Relaxed crystal structures

Li4PtAg (P-3m1), relaxed in r2SCAN:
{"group": "P-3m1", "cell": {"a": 4.271, "c": 5.502}, "sites": [["Li", "2d", "1/3", "2/3", 0.1813], ["Li", "2d", "1/3", "2/3", 0.7218], ["Pt", "1a", 0, 0, 0], ["Ag", "1b", 0, 0, 0.5]]}

Li2Pt3Be (P-3m1), relaxed in r2SCAN:
{"group": "P-3m1", "cell": {"a": 2.776, "c": 11.931}, "sites": [["Be", "1a", 0, 0, 0], ["Pt", "2d", "1/3", "2/3", 0.1435], ["Li", "2d", "1/3", "2/3", 0.6726], ["Pt", "1b", 0, 0, 0.5]]}

Li3Pd2Pt (P-3m1), relaxed in r2SCAN:
{"group": "P-3m1", "cell": {"a": 2.756, "c": 12.459}, "sites": [["Li", "1a", 0, 0, 0], ["Pd", "2d", "1/3", "2/3", 0.166], ["Li", "2d", "1/3", "2/3", 0.6671], ["Pt", "1b", 0, 0, 0.5]]}

Li3PdPt2 (P-3m1), relaxed in r2SCAN:
{"group": "P-3m1", "cell": {"a": 2.747, "c": 12.498}, "sites": [["Li", "1a", 0, 0, 0], ["Pt", "2d", "1/3", "2/3", 0.1672], ["Li", "2d", "1/3", "2/3", 0.6663], ["Pd", "1b", 0, 0, 0.5]]}

Li3Pd2Ag (P-3m1), relaxed in r2SCAN:
{"group": "P-3m1", "cell": {"a": 2.811, "c": 12.735}, "sites": [["Li", "1a", 0, 0, 0], ["Pd", "2d", "1/3", "2/3", 0.161], ["Li", "2d", "1/3", "2/3", 0.6822], ["Ag", "1b", 0, 0, 0.5]]}

Li2PdAg3 (P-3m1), relaxed in r2SCAN:
{"group": "P-3m1", "cell": {"a": 2.854, "c": 13.385}, "sites": [["Pd", "1a", 0, 0, 0], ["Li", "2d", "1/3", "2/3", 0.1492], ["Ag", "2d", "1/3", "2/3", 0.6814], ["Ag", "1b", 0, 0, 0.5]]}

Li3Pd2Cu (P-3m1), relaxed in r2SCAN:
{"group": "P-3m1", "cell": {"a": 2.728, "c": 12.583}, "sites": [["Li", "1a", 0, 0, 0], ["Pd", "2d", "1/3", "2/3", 0.166], ["Li", "2d", "1/3", "2/3", 0.6695], ["Cu", "1b", 0, 0, 0.5]]}

Li3Pt2Ag (P-3m1), relaxed in r2SCAN:
{"group": "P-3m1", "cell": {"a": 2.777, "c": 12.887}, "sites": [["Li", "1a", 0, 0, 0], ["Pt", "2d", "1/3", "2/3", 0.1616], ["Li", "2d", "1/3", "2/3", 0.6812], ["Ag", "1b", 0, 0, 0.5]]}

Li3Pd2Au (P-3m1), relaxed in r2SCAN:
{"group": "P-3m1", "cell": {"a": 2.816, "c": 12.546}, "sites": [["Li", "1a", 0, 0, 0], ["Pd", "2d", "1/3", "2/3", 0.1629], ["Li", "2d", "1/3", "2/3", 0.6781], ["Au", "1b", 0, 0, 0.5]]}

Li2Pd3Ag (P-3m1), relaxed in r2SCAN:
{"group": "P-3m1", "cell": {"a": 2.783, "c": 12.984}, "sites": [["Ag", "1a", 0, 0, 0], ["Pd", "2d", "1/3", "2/3", 0.1812], ["Li", "2d", "1/3", "2/3", 0.66], ["Pd", "1b", 0, 0, 0.5]]}

Li2MgPd3 (P-3m1), relaxed in r2SCAN:
{"group": "P-3m1", "cell": {"a": 2.865, "c": 12.387}, "sites": [["Mg", "1a", 0, 0, 0], ["Pd", "2d", "1/3", "2/3", 0.1688], ["Li", "2d", "1/3", "2/3", 0.6614], ["Pd", "1b", 0, 0, 0.5]]}

Li2Pd3Cu (P-3m1), relaxed in r2SCAN:
{"group": "P-3m1", "cell": {"a": 2.741, "c": 12.553}, "sites": [["Cu", "1a", 0, 0, 0], ["Pd", "2d", "1/3", "2/3", 0.1666], ["Li", "2d", "1/3", "2/3", 0.6665], ["Pd", "1b", 0, 0, 0.5]]}

Li3Pd2Pt (R-3c), relaxed in r2SCAN:
{"group": "R-3c", "cell": {"a": 4.771, "c": 24.889}, "sites": [["Pt", "6b", 0, 0, 0], ["Pd", "12c", 0, 0, 0.333], ["Li", "18e", 0.3368, 0, 0.25]]}

Li3Pd2Pt (P-62m), relaxed in r2SCAN:
{"group": "P-62m", "cell": {"a": 4.774, "c": 4.149}, "sites": [["Pt", "1a", 0, 0, 0], ["Pd", "2c", "1/3", "2/3", 0], ["Li", "3g", 0.3282, 0, 0.5]]}

Li3Pd2Pt (P-3m1), relaxed in r2SCAN:
{"group": "P-3m1", "cell": {"a": 4.169, "c": 5.106}, "sites": [["Pt", "1a", 0, 0, 0], ["Pd", "2d", "1/3", "2/3", 0.3306], ["Li", "2d", "1/3", "2/3", 0.8335], ["Li", "1b", 0, 0, 0.5]]}
